Relaxed structures from a DFT study of these cases:
- a 2-atom Sb cluster on bare TiN(111), ending in Ti
- a single Sb adatom on bare TiN(111), ending in Ti
- a 3-atom Sb cluster on bare TiN(111), ending in Ti
- a 4-atom Sb cluster on bare TiN(111), ending in Ti
- a 5-atom Sb cluster on bare TiN(111), ending in Ti
- a 6-atom Sb cluster on bare TiN(111), ending in Ti

They can include metastable forms and reference structures, such as a clean host or a free molecule. Learned potentials proposed many of the starting structures, and made any amorphous part.

A slab (N36O12SbTi48, net moment 3.4 μB), relaxed in PBEsol with the first 48 atoms held:
97
Lattice="10.3475 0 0 -5.1737 8.9612 0 0 0 26.7" pbc="T T F"
O 1.725 0 2
O 6.898 0 2
O -0.862 1.494 2
O 4.311 1.494 2
O 1.725 2.987 2
O 6.898 2.987 2
O -0.862 4.481 2
O 4.311 4.481 2
O -3.449 5.974 2
O 1.725 5.974 2
O -0.862 7.468 2
O 4.311 7.468 2
Ti 3.449 0 2.95
Ti 8.623 0 2.95
Ti 0.862 1.494 2.95
Ti 6.036 1.494 2.95
Ti -1.725 2.987 2.95
Ti 3.449 2.987 2.95
Ti 0.862 4.481 2.95
Ti 6.036 4.481 2.95
Ti -1.725 5.974 2.95
Ti 3.449 5.974 2.95
Ti -4.312 7.468 2.95
Ti 0.862 7.468 2.95
N 0 0 4.17
N 5.174 0 4.17
N 2.587 1.494 4.17
N 7.761 1.494 4.17
N 0 2.987 4.17
N 5.174 2.987 4.17
N -2.587 4.481 4.17
N 2.587 4.481 4.17
N 0 5.974 4.17
N 5.174 5.974 4.17
N -2.587 7.468 4.17
N 2.587 7.468 4.17
Ti 1.725 0 5.389
Ti 6.898 0 5.389
Ti -0.862 1.494 5.389
Ti 4.311 1.494 5.389
Ti 1.725 2.987 5.389
Ti 6.898 2.987 5.389
Ti -0.862 4.481 5.389
Ti 4.311 4.481 5.389
Ti -3.449 5.974 5.389
Ti 1.725 5.974 5.389
Ti -0.862 7.468 5.389
Ti 4.311 7.468 5.389
N 3.45 0.003 6.61
N 8.62 0.003 6.612
N 0.859 1.495 6.612
N 6.038 1.497 6.611
N -1.722 2.993 6.612
N 3.453 2.986 6.612
N 0.867 4.48 6.612
N 6.04 4.486 6.612
N -1.721 5.98 6.611
N 3.452 5.972 6.612
N 0.864 7.469 6.61
N 6.033 7.471 6.612
Ti 5.174 0.001 7.843
Ti 10.339 0.002 7.844
Ti 2.579 1.492 7.834
Ti 7.763 1.503 7.834
Ti 0.001 2.989 7.843
Ti 5.181 2.994 7.835
Ti -2.582 4.49 7.844
Ti 2.592 4.474 7.844
Ti 0.008 5.969 7.834
Ti 5.174 5.976 7.843
Ti -2.595 7.472 7.834
Ti 2.589 7.461 7.835
N 6.899 0.004 9.049
N 4.314 1.496 9.049
N -0.86 7.471 9.05
N 1.7 0.003 9.053
N 9.478 1.496 9.068
N 1.731 2.985 9.069
N 6.913 3.012 9.052
N -0.858 4.491 9.067
N 4.317 4.475 9.068
N -3.442 5.983 9.067
N 1.739 5.955 9.053
N 4.306 7.472 9.068
Ti 3.447 0.006 10.141
Ti 0.856 1.492 10.142
Ti 6.041 1.502 10.14
Ti -1.724 3.005 10.142
Ti 0.876 4.483 10.142
Ti 6.051 4.491 10.142
Ti 3.45 5.968 10.142
Ti -4.316 7.481 10.143
Ti 0.868 7.469 10.141
Ti 8.602 0.005 10.158
Ti 3.464 2.971 10.158
Ti -1.709 6.001 10.158
Sb 5.178 0.01 12.3

A slab (N36O12SbTi48, net moment 4.7 μB), relaxed in PBEsol with the first 48 atoms held:
97
Lattice="10.3475 0 0 -5.1737 8.9612 0 0 0 26.7" pbc="T T F"
O 1.725 0 2
O 6.898 0 2
O -0.862 1.494 2
O 4.311 1.494 2
O 1.725 2.987 2
O 6.898 2.987 2
O -0.862 4.481 2
O 4.311 4.481 2
O -3.449 5.974 2
O 1.725 5.974 2
O -0.862 7.468 2
O 4.311 7.468 2
Ti 3.449 0 2.95
Ti 8.623 0 2.95
Ti 0.862 1.494 2.95
Ti 6.036 1.494 2.95
Ti -1.725 2.987 2.95
Ti 3.449 2.987 2.95
Ti 0.862 4.481 2.95
Ti 6.036 4.481 2.95
Ti -1.725 5.974 2.95
Ti 3.449 5.974 2.95
Ti -4.312 7.468 2.95
Ti 0.862 7.468 2.95
N 0 0 4.17
N 5.174 0 4.17
N 2.587 1.494 4.17
N 7.761 1.494 4.17
N 0 2.987 4.17
N 5.174 2.987 4.17
N -2.587 4.481 4.17
N 2.587 4.481 4.17
N 0 5.974 4.17
N 5.174 5.974 4.17
N -2.587 7.468 4.17
N 2.587 7.468 4.17
Ti 1.725 0 5.389
Ti 6.898 0 5.389
Ti -0.862 1.494 5.389
Ti 4.311 1.494 5.389
Ti 1.725 2.987 5.389
Ti 6.898 2.987 5.389
Ti -0.862 4.481 5.389
Ti 4.311 4.481 5.389
Ti -3.449 5.974 5.389
Ti 1.725 5.974 5.389
Ti -0.862 7.468 5.389
Ti 4.311 7.468 5.389
N 3.449 0.001 6.61
N 8.619 0.001 6.611
N 0.859 1.494 6.612
N 6.037 1.496 6.61
N -1.723 2.993 6.612
N 3.452 2.985 6.611
N 0.866 4.479 6.612
N 6.04 4.485 6.612
N -1.722 5.979 6.611
N 3.451 5.971 6.612
N 0.864 7.468 6.61
N 6.032 7.47 6.612
Ti 5.174 0.001 7.844
Ti 10.339 0.001 7.845
Ti 2.579 1.492 7.834
Ti 7.763 1.503 7.834
Ti 0.001 2.988 7.843
Ti 5.181 2.994 7.834
Ti -2.582 4.489 7.844
Ti 2.592 4.474 7.845
Ti 0.007 5.969 7.834
Ti 5.174 5.975 7.843
Ti -2.595 7.471 7.834
Ti 2.589 7.46 7.834
N 1.7 0.002 9.053
N 6.899 0.002 9.05
N 4.313 1.495 9.05
N 9.478 1.494 9.07
N 1.731 2.983 9.07
N 6.912 3.011 9.053
N -0.859 4.49 9.069
N 4.315 4.475 9.07
N -3.443 5.982 9.069
N 1.738 5.954 9.053
N -0.861 7.47 9.051
N 4.305 7.471 9.07
Ti 3.447 0.004 10.141
Ti 0.856 1.489 10.144
Ti 6.04 1.5 10.141
Ti -1.725 3.003 10.144
Ti 0.875 4.481 10.144
Ti 6.05 4.488 10.144
Ti 3.449 5.966 10.144
Ti -4.318 7.479 10.144
Ti 0.866 7.468 10.142
Ti 8.6 0.003 10.159
Ti 3.464 2.969 10.159
Ti -1.71 5.999 10.159
Sb 5.177 0.007 12.303

A slab (N36O12SbTi48, net moment 4.7 μB), relaxed in PBEsol with the first 48 atoms held:
97
Lattice="10.3475 0 0 -5.1737 8.9612 0 0 0 26.7" pbc="T T F"
O 1.725 0 2
O 6.898 0 2
O -0.862 1.494 2
O 4.311 1.494 2
O 1.725 2.987 2
O 6.898 2.987 2
O -0.862 4.481 2
O 4.311 4.481 2
O -3.449 5.974 2
O 1.725 5.974 2
O -0.862 7.468 2
O 4.311 7.468 2
Ti 3.449 0 2.95
Ti 8.623 0 2.95
Ti 0.862 1.494 2.95
Ti 6.036 1.494 2.95
Ti -1.725 2.987 2.95
Ti 3.449 2.987 2.95
Ti 0.862 4.481 2.95
Ti 6.036 4.481 2.95
Ti -1.725 5.974 2.95
Ti 3.449 5.974 2.95
Ti -4.312 7.468 2.95
Ti 0.862 7.468 2.95
N 0 0 4.17
N 5.174 0 4.17
N 2.587 1.494 4.17
N 7.761 1.494 4.17
N 0 2.987 4.17
N 5.174 2.987 4.17
N -2.587 4.481 4.17
N 2.587 4.481 4.17
N 0 5.974 4.17
N 5.174 5.974 4.17
N -2.587 7.468 4.17
N 2.587 7.468 4.17
Ti 1.725 0 5.389
Ti 6.898 0 5.389
Ti -0.862 1.494 5.389
Ti 4.311 1.494 5.389
Ti 1.725 2.987 5.389
Ti 6.898 2.987 5.389
Ti -0.862 4.481 5.389
Ti 4.311 4.481 5.389
Ti -3.449 5.974 5.389
Ti 1.725 5.974 5.389
Ti -0.862 7.468 5.389
Ti 4.311 7.468 5.389
N 3.451 -0.001 6.612
N 8.624 0.001 6.612
N 0.861 1.494 6.612
N 6.039 1.488 6.611
N -1.725 2.986 6.612
N 3.448 2.985 6.61
N 0.856 4.481 6.611
N 6.038 4.481 6.61
N -1.724 5.976 6.612
N 3.448 5.976 6.61
N -4.308 7.473 6.611
N 0.861 7.467 6.612
Ti 5.175 0.001 7.846
Ti 2.587 1.494 7.843
Ti 7.758 1.492 7.846
Ti 0 2.989 7.846
Ti 5.181 2.974 7.831
Ti -2.588 4.481 7.843
Ti 2.572 4.481 7.831
Ti 0 5.972 7.846
Ti 5.181 5.987 7.83
Ti -2.589 7.468 7.846
Ti 2.587 7.467 7.843
Ti -5.172 8.96 7.846
N 4.311 4.481 8.997
N 6.896 0.004 9.067
N -0.862 1.494 9.069
N 4.319 1.485 9.067
N 1.713 2.99 9.067
N 6.902 2.977 9.068
N -0.858 4.481 9.067
N -3.445 5.985 9.067
N 1.714 5.972 9.068
N -0.862 7.468 9.069
N 4.319 7.476 9.067
N -3.451 8.958 9.067
Ti 3.455 2.998 10.121
Ti 6.023 4.481 10.122
Ti 3.456 5.963 10.122
Ti 8.617 0.003 10.151
Ti 0.863 1.488 10.15
Ti 6.035 1.496 10.158
Ti -1.72 2.991 10.15
Ti 0.865 4.481 10.158
Ti -1.719 5.971 10.151
Ti 0.863 7.474 10.15
Ti 6.035 7.466 10.158
Ti -1.73 8.959 10.15
Sb 4.309 4.474 12.307

A slab (N36O12SbTi48, net moment 7.7 μB), relaxed in r2SCAN+rVV10 with the first 48 atoms held:
97
Lattice="10.3475 0 0 -5.1737 8.9612 0 0 0 26.7" pbc="T T F"
O 1.725 0 2
O 6.898 0 2
O -0.862 1.494 2
O 4.311 1.494 2
O 1.725 2.987 2
O 6.898 2.987 2
O -0.862 4.481 2
O 4.311 4.481 2
O -3.449 5.974 2
O 1.725 5.974 2
O -0.862 7.468 2
O 4.311 7.468 2
Ti 3.449 0 2.95
Ti 8.623 0 2.95
Ti 0.862 1.494 2.95
Ti 6.036 1.494 2.95
Ti -1.725 2.987 2.95
Ti 3.449 2.987 2.95
Ti 0.862 4.481 2.95
Ti 6.036 4.481 2.95
Ti -1.725 5.974 2.95
Ti 3.449 5.974 2.95
Ti -4.312 7.468 2.95
Ti 0.862 7.468 2.95
N 0 0 4.17
N 5.174 0 4.17
N 2.587 1.494 4.17
N 7.761 1.494 4.17
N 0 2.987 4.17
N 5.174 2.987 4.17
N -2.587 4.481 4.17
N 2.587 4.481 4.17
N 0 5.974 4.17
N 5.174 5.974 4.17
N -2.587 7.468 4.17
N 2.587 7.468 4.17
Ti 1.725 0 5.389
Ti 6.898 0 5.389
Ti -0.862 1.494 5.389
Ti 4.311 1.494 5.389
Ti 1.725 2.987 5.389
Ti 6.898 2.987 5.389
Ti -0.862 4.481 5.389
Ti 4.311 4.481 5.389
Ti -3.449 5.974 5.389
Ti 1.725 5.974 5.389
Ti -0.862 7.468 5.389
Ti 4.311 7.468 5.389
N 3.449 0 6.626
N 8.622 0 6.626
N 0.86 1.494 6.627
N 6.036 1.494 6.625
N -1.723 2.989 6.627
N 3.45 2.986 6.626
N 0.864 4.479 6.627
N 6.037 4.483 6.627
N -1.724 5.975 6.626
N 3.45 5.972 6.627
N 0.863 7.467 6.626
N 6.034 7.468 6.627
Ti 5.174 0 7.878
Ti 10.345 0 7.872
Ti 2.584 1.493 7.857
Ti 7.762 1.496 7.857
Ti 0 2.987 7.865
Ti 5.176 2.989 7.857
Ti -2.586 4.483 7.871
Ti 2.588 4.478 7.872
Ti 0.002 5.972 7.857
Ti 5.174 5.974 7.865
Ti -2.59 7.468 7.857
Ti 2.587 7.465 7.857
N 1.701 0 9.071
N 6.904 0 9.087
N 4.309 1.498 9.087
N 9.481 1.493 9.084
N 1.728 2.984 9.084
N 6.91 3.008 9.071
N -0.861 4.485 9.084
N 4.313 4.477 9.084
N -3.446 5.978 9.084
N 1.737 5.954 9.071
N -0.865 7.463 9.087
N 4.307 7.469 9.084
Ti 3.442 0 10.195
Ti 8.62 0 10.22
Ti 0.86 1.488 10.209
Ti 6.04 1.5 10.194
Ti -1.729 2.993 10.209
Ti 3.451 2.985 10.221
Ti 0.869 4.482 10.209
Ti 6.043 4.48 10.209
Ti -1.722 5.978 10.22
Ti 3.445 5.97 10.21
Ti -4.313 7.474 10.209
Ti 0.866 7.462 10.195
Sb 5.174 0.003 12.367

A slab (N36O12SbTi48, net moment 5.9 μB), relaxed in RPBE with the first 48 atoms held:
97
Lattice="10.3475 0 0 -5.1737 8.9612 0 0 0 26.7" pbc="T T F"
O 1.725 0 2
O 6.898 0 2
O -0.862 1.494 2
O 4.311 1.494 2
O 1.725 2.987 2
O 6.898 2.987 2
O -0.862 4.481 2
O 4.311 4.481 2
O -3.449 5.974 2
O 1.725 5.974 2
O -0.862 7.468 2
O 4.311 7.468 2
Ti 3.449 0 2.95
Ti 8.623 0 2.95
Ti 0.862 1.494 2.95
Ti 6.036 1.494 2.95
Ti -1.725 2.987 2.95
Ti 3.449 2.987 2.95
Ti 0.862 4.481 2.95
Ti 6.036 4.481 2.95
Ti -1.725 5.974 2.95
Ti 3.449 5.974 2.95
Ti -4.312 7.468 2.95
Ti 0.862 7.468 2.95
N 0 0 4.17
N 5.174 0 4.17
N 2.587 1.494 4.17
N 7.761 1.494 4.17
N 0 2.987 4.17
N 5.174 2.987 4.17
N -2.587 4.481 4.17
N 2.587 4.481 4.17
N 0 5.974 4.17
N 5.174 5.974 4.17
N -2.587 7.468 4.17
N 2.587 7.468 4.17
Ti 1.725 0 5.389
Ti 6.898 0 5.389
Ti -0.862 1.494 5.389
Ti 4.311 1.494 5.389
Ti 1.725 2.987 5.389
Ti 6.898 2.987 5.389
Ti -0.862 4.481 5.389
Ti 4.311 4.481 5.389
Ti -3.449 5.974 5.389
Ti 1.725 5.974 5.389
Ti -0.862 7.468 5.389
Ti 4.311 7.468 5.389
N 3.449 0 6.66
N 8.62 0 6.661
N 0.859 1.493 6.661
N 6.036 1.494 6.66
N -1.723 2.991 6.661
N 3.451 2.985 6.661
N 0.865 4.478 6.661
N 6.038 4.484 6.661
N -1.723 5.977 6.66
N 3.45 5.971 6.661
N 0.862 7.468 6.66
N 6.033 7.469 6.661
Ti 5.174 0 7.929
Ti 10.343 0 7.925
Ti 2.58 1.491 7.913
Ti 7.762 1.501 7.913
Ti 0 2.987 7.921
Ti 5.179 2.991 7.913
Ti -2.584 4.485 7.925
Ti 2.589 4.477 7.925
Ti 0.006 5.97 7.913
Ti 5.174 5.974 7.921
Ti -2.594 7.471 7.913
Ti 2.587 7.461 7.913
N 1.701 0 9.153
N 6.9 0 9.159
N 4.311 1.495 9.159
N 9.48 1.492 9.168
N 1.729 2.984 9.168
N 6.91 3.008 9.153
N -0.861 4.486 9.168
N 4.313 4.476 9.168
N -3.445 5.978 9.168
N 1.736 5.954 9.153
N -0.863 7.467 9.159
N 4.306 7.47 9.168
Ti 3.444 0.001 10.294
Ti 8.604 0.001 10.312
Ti 0.857 1.486 10.299
Ti 6.039 1.499 10.294
Ti -1.728 2.997 10.299
Ti 3.46 2.971 10.312
Ti 0.873 4.48 10.299
Ti 6.046 4.483 10.299
Ti -1.714 5.992 10.312
Ti 3.446 5.966 10.299
Ti -4.317 7.476 10.299
Ti 0.866 7.463 10.295
Sb 5.175 0.004 12.518

A slab (N36O12Sb2Ti48, net moment 3.2 μB), relaxed in PBEsol with the first 48 atoms held:
98
Lattice="10.3475 0 0 -5.1737 8.9612 0 0 0 26.7" pbc="T T F"
O 1.725 0 2
O 6.898 0 2
O -0.862 1.494 2
O 4.311 1.494 2
O 1.725 2.987 2
O 6.898 2.987 2
O -0.862 4.481 2
O 4.311 4.481 2
O -3.449 5.974 2
O 1.725 5.974 2
O -0.862 7.468 2
O 4.311 7.468 2
Ti 3.449 0 2.95
Ti 8.623 0 2.95
Ti 0.862 1.494 2.95
Ti 6.036 1.494 2.95
Ti -1.725 2.987 2.95
Ti 3.449 2.987 2.95
Ti 0.862 4.481 2.95
Ti 6.036 4.481 2.95
Ti -1.725 5.974 2.95
Ti 3.449 5.974 2.95
Ti -4.312 7.468 2.95
Ti 0.862 7.468 2.95
N 0 0 4.17
N 5.174 0 4.17
N 2.587 1.494 4.17
N 7.761 1.494 4.17
N 0 2.987 4.17
N 5.174 2.987 4.17
N -2.587 4.481 4.17
N 2.587 4.481 4.17
N 0 5.974 4.17
N 5.174 5.974 4.17
N -2.587 7.468 4.17
N 2.587 7.468 4.17
Ti 1.725 0 5.389
Ti 6.898 0 5.389
Ti -0.862 1.494 5.389
Ti 4.311 1.494 5.389
Ti 1.725 2.987 5.389
Ti 6.898 2.987 5.389
Ti -0.862 4.481 5.389
Ti 4.311 4.481 5.389
Ti -3.449 5.974 5.389
Ti 1.725 5.974 5.389
Ti -0.862 7.468 5.389
Ti 4.311 7.468 5.389
N 3.45 0.001 6.605
N 0.857 1.49 6.61
N 6.038 1.499 6.611
N -1.722 2.986 6.613
N 3.453 2.992 6.611
N 0.864 4.475 6.612
N 6.042 4.491 6.61
N -1.722 5.971 6.609
N 3.447 5.976 6.613
N 0.863 7.461 6.61
N 6.032 7.469 6.609
N 3.444 8.96 6.612
Ti 2.577 1.503 7.819
Ti 7.758 1.494 7.846
Ti 5.187 3.009 7.834
Ti -2.579 4.478 7.84
Ti 2.589 4.479 7.846
Ti 0.005 5.963 7.839
Ti 5.168 5.98 7.84
Ti -2.586 7.469 7.839
Ti 0.013 8.957 7.819
Ti 5.162 8.96 7.841
Ti 0.004 2.979 7.851
Ti 2.578 7.468 7.851
N 1.711 0.002 9.044
N 4.323 1.513 8.992
N -0.853 7.456 9.043
N -0.856 1.489 9.077
N 1.713 2.976 9.083
N 6.903 3.008 9.073
N -0.848 4.459 9.064
N 4.327 4.495 9.072
N -3.449 5.975 9.059
N 1.717 5.978 9.076
N 4.286 7.469 9.065
N 1.721 8.946 9.084
Ti 3.451 0.003 10.099
Ti 6.015 1.497 10.125
Ti 3.462 2.971 10.123
Ti -1.723 5.983 10.143
Ti 3.44 5.979 10.15
Ti -4.304 7.473 10.145
Ti 0.873 1.472 10.173
Ti -1.716 2.981 10.15
Ti 0.861 4.477 10.152
Ti 6.047 4.499 10.161
Ti 0.838 7.465 10.173
Ti 3.446 8.958 10.153
Sb 4.282 1.46 12.325
Sb -2.552 7.517 12.318

A slab (N36O12Sb2Ti48, net moment 6.8 μB), relaxed in r2SCAN+rVV10 with the first 48 atoms held:
98
Lattice="10.3475 0 0 -5.1737 8.9612 0 0 0 26.7" pbc="T T F"
O 1.725 0 2
O 6.898 0 2
O -0.862 1.494 2
O 4.311 1.494 2
O 1.725 2.987 2
O 6.898 2.987 2
O -0.862 4.481 2
O 4.311 4.481 2
O -3.449 5.974 2
O 1.725 5.974 2
O -0.862 7.468 2
O 4.311 7.468 2
Ti 3.449 0 2.95
Ti 8.623 0 2.95
Ti 0.862 1.494 2.95
Ti 6.036 1.494 2.95
Ti -1.725 2.987 2.95
Ti 3.449 2.987 2.95
Ti 0.862 4.481 2.95
Ti 6.036 4.481 2.95
Ti -1.725 5.974 2.95
Ti 3.449 5.974 2.95
Ti -4.312 7.468 2.95
Ti 0.862 7.468 2.95
N 0 0 4.17
N 5.174 0 4.17
N 2.587 1.494 4.17
N 7.761 1.494 4.17
N 0 2.987 4.17
N 5.174 2.987 4.17
N -2.587 4.481 4.17
N 2.587 4.481 4.17
N 0 5.974 4.17
N 5.174 5.974 4.17
N -2.587 7.468 4.17
N 2.587 7.468 4.17
Ti 1.725 0 5.389
Ti 6.898 0 5.389
Ti -0.862 1.494 5.389
Ti 4.311 1.494 5.389
Ti 1.725 2.987 5.389
Ti 6.898 2.987 5.389
Ti -0.862 4.481 5.389
Ti 4.311 4.481 5.389
Ti -3.449 5.974 5.389
Ti 1.725 5.974 5.389
Ti -0.862 7.468 5.389
Ti 4.311 7.468 5.389
N 3.449 0 6.625
N 0.858 1.492 6.626
N 6.037 1.497 6.626
N -1.725 2.987 6.629
N 3.451 2.99 6.626
N 0.863 4.478 6.629
N 6.04 4.488 6.628
N -1.724 5.975 6.627
N 3.449 5.974 6.629
N -4.311 7.469 6.627
N 0.863 7.463 6.626
N 3.446 8.96 6.629
Ti 2.578 1.494 7.846
Ti 0.005 8.954 7.846
Ti 7.76 1.492 7.87
Ti 0.002 2.988 7.876
Ti 5.182 3.002 7.861
Ti -2.587 4.48 7.866
Ti 2.585 4.479 7.871
Ti 0.002 5.968 7.861
Ti 5.173 5.974 7.866
Ti -2.583 7.474 7.879
Ti 2.587 7.47 7.876
Ti 5.167 8.959 7.861
N 4.322 1.512 9.029
N 1.716 0.004 9.085
N -0.856 1.492 9.091
N 1.703 2.978 9.081
N 6.897 3.004 9.093
N -0.851 4.46 9.081
N 4.327 4.488 9.093
N -3.449 5.975 9.089
N 1.72 5.979 9.091
N -0.854 7.463 9.085
N 4.288 7.468 9.081
N 1.728 8.938 9.081
Ti 3.46 0.018 10.199
Ti 0.86 1.49 10.221
Ti 6.034 1.482 10.174
Ti -1.723 2.986 10.217
Ti 3.44 2.979 10.174
Ti 0.86 4.478 10.223
Ti 6.046 4.499 10.236
Ti -1.72 5.979 10.198
Ti 3.448 5.975 10.217
Ti -4.309 7.474 10.198
Ti 0.86 7.464 10.221
Ti 3.447 8.958 10.223
Sb 4.395 1.638 12.388
Sb -2.583 7.473 12.384

A slab (N36O12Sb2Ti48, net moment 5.1 μB), relaxed in RPBE with the first 48 atoms held:
98
Lattice="10.3475 0 0 -5.1737 8.9612 0 0 0 26.7" pbc="T T F"
O 1.725 0 2
O 6.898 0 2
O -0.862 1.494 2
O 4.311 1.494 2
O 1.725 2.987 2
O 6.898 2.987 2
O -0.862 4.481 2
O 4.311 4.481 2
O -3.449 5.974 2
O 1.725 5.974 2
O -0.862 7.468 2
O 4.311 7.468 2
Ti 3.449 0 2.95
Ti 8.623 0 2.95
Ti 0.862 1.494 2.95
Ti 6.036 1.494 2.95
Ti -1.725 2.987 2.95
Ti 3.449 2.987 2.95
Ti 0.862 4.481 2.95
Ti 6.036 4.481 2.95
Ti -1.725 5.974 2.95
Ti 3.449 5.974 2.95
Ti -4.312 7.468 2.95
Ti 0.862 7.468 2.95
N 0 0 4.17
N 5.174 0 4.17
N 2.587 1.494 4.17
N 7.761 1.494 4.17
N 0 2.987 4.17
N 5.174 2.987 4.17
N -2.587 4.481 4.17
N 2.587 4.481 4.17
N 0 5.974 4.17
N 5.174 5.974 4.17
N -2.587 7.468 4.17
N 2.587 7.468 4.17
Ti 1.725 0 5.389
Ti 6.898 0 5.389
Ti -0.862 1.494 5.389
Ti 4.311 1.494 5.389
Ti 1.725 2.987 5.389
Ti 6.898 2.987 5.389
Ti -0.862 4.481 5.389
Ti 4.311 4.481 5.389
Ti -3.449 5.974 5.389
Ti 1.725 5.974 5.389
Ti -0.862 7.468 5.389
Ti 4.311 7.468 5.389
N 3.449 0 6.658
N 0.859 1.491 6.659
N 6.037 1.497 6.659
N -1.724 2.986 6.661
N 3.452 2.99 6.659
N 0.863 4.478 6.661
N 6.04 4.488 6.66
N -1.723 5.974 6.659
N 3.448 5.975 6.661
N -4.312 7.469 6.659
N 0.862 7.463 6.659
N 3.446 8.96 6.661
Ti 2.578 1.497 7.901
Ti 7.758 1.493 7.923
Ti 0.005 2.986 7.93
Ti 5.183 3.004 7.915
Ti -2.584 4.478 7.919
Ti 2.587 4.478 7.923
Ti 0.002 5.967 7.917
Ti 5.17 5.975 7.919
Ti -2.584 7.472 7.927
Ti 2.583 7.471 7.93
Ti 0.008 8.956 7.901
Ti 5.167 8.959 7.917
N 4.321 1.51 9.11
N 1.716 0.002 9.159
N -0.856 1.491 9.171
N 1.708 2.979 9.172
N 6.901 3.006 9.172
N -0.85 4.46 9.162
N 4.327 4.492 9.172
N -3.45 5.974 9.166
N 1.719 5.979 9.171
N -0.856 7.462 9.159
N 4.288 7.468 9.162
N 1.726 8.942 9.172
Ti 3.456 0.012 10.288
Ti 0.865 1.48 10.318
Ti 6.03 1.491 10.267
Ti -1.717 2.982 10.304
Ti 3.45 2.981 10.267
Ti 0.861 4.478 10.309
Ti 6.046 4.497 10.322
Ti -1.721 5.978 10.293
Ti 3.441 5.978 10.304
Ti -4.31 7.472 10.293
Ti 0.849 7.463 10.318
Ti 3.447 8.959 10.309
Sb 4.371 1.592 12.532
Sb -2.584 7.47 12.53

A slab (N36O12Sb3Ti48), relaxed in PBEsol with the first 48 atoms held:
99
Lattice="10.3475 0 0 -5.1737 8.9612 0 0 0 26.7" pbc="T T F"
O 1.725 0 2
O 6.898 0 2
O -0.862 1.494 2
O 4.311 1.494 2
O 1.725 2.987 2
O 6.898 2.987 2
O -0.862 4.481 2
O 4.311 4.481 2
O -3.449 5.974 2
O 1.725 5.974 2
O -0.862 7.468 2
O 4.311 7.468 2
Ti 3.449 0 2.95
Ti 8.623 0 2.95
Ti 0.862 1.494 2.95
Ti 6.036 1.494 2.95
Ti -1.725 2.987 2.95
Ti 3.449 2.987 2.95
Ti 0.862 4.481 2.95
Ti 6.036 4.481 2.95
Ti -1.725 5.974 2.95
Ti 3.449 5.974 2.95
Ti -4.312 7.468 2.95
Ti 0.862 7.468 2.95
N 0 0 4.17
N 5.174 0 4.17
N 2.587 1.494 4.17
N 7.761 1.494 4.17
N 0 2.987 4.17
N 5.174 2.987 4.17
N -2.587 4.481 4.17
N 2.587 4.481 4.17
N 0 5.974 4.17
N 5.174 5.974 4.17
N -2.587 7.468 4.17
N 2.587 7.468 4.17
Ti 1.725 0 5.389
Ti 6.898 0 5.389
Ti -0.862 1.494 5.389
Ti 4.311 1.494 5.389
Ti 1.725 2.987 5.389
Ti 6.898 2.987 5.389
Ti -0.862 4.481 5.389
Ti 4.311 4.481 5.389
Ti -3.449 5.974 5.389
Ti 1.725 5.974 5.389
Ti -0.862 7.468 5.389
Ti 4.311 7.468 5.389
N 8.629 0.007 6.615
N 0.868 1.494 6.615
N 6.042 1.498 6.616
N -1.724 2.997 6.608
N 3.455 2.984 6.615
N 0.866 4.48 6.603
N 6.031 4.482 6.614
N -1.734 5.976 6.609
N 3.456 5.977 6.611
N 0.866 7.472 6.603
N 6.03 7.47 6.614
N -1.724 8.957 6.608
Ti 5.165 0.01 7.825
Ti 2.598 1.476 7.84
Ti 7.77 1.514 7.84
Ti -0.009 2.979 7.825
Ti 2.601 4.49 7.829
Ti 7.748 4.483 7.844
Ti -0.002 5.975 7.813
Ti -2.6 7.469 7.843
Ti 2.6 7.46 7.829
Ti 0.008 0.012 7.856
Ti 5.182 2.979 7.856
Ti 5.166 5.975 7.856
N 6.913 0.011 9.009
N 1.739 2.982 9.007
N -0.887 4.48 9.033
N 1.741 5.977 9.046
N -0.888 7.475 9.033
N 1.734 0.006 9.087
N -0.846 1.524 9.078
N 4.327 1.47 9.079
N 6.908 2.988 9.088
N 4.319 4.501 9.081
N 6.87 5.976 9.074
N 4.318 7.453 9.081
Ti 8.628 0.003 10.12
Ti 3.453 2.996 10.12
Ti 0.842 4.499 10.085
Ti -1.715 5.98 10.129
Ti 0.841 7.46 10.083
Ti 0.9 1.545 10.168
Ti 6.073 1.453 10.168
Ti -1.714 3.003 10.164
Ti 6.034 4.481 10.16
Ti 3.422 5.98 10.216
Ti -4.311 7.477 10.157
Ti -1.715 8.955 10.162
Sb 1.963 3.429 12.353
Sb -0.013 5.983 12.355
Sb 1.959 8.533 12.35
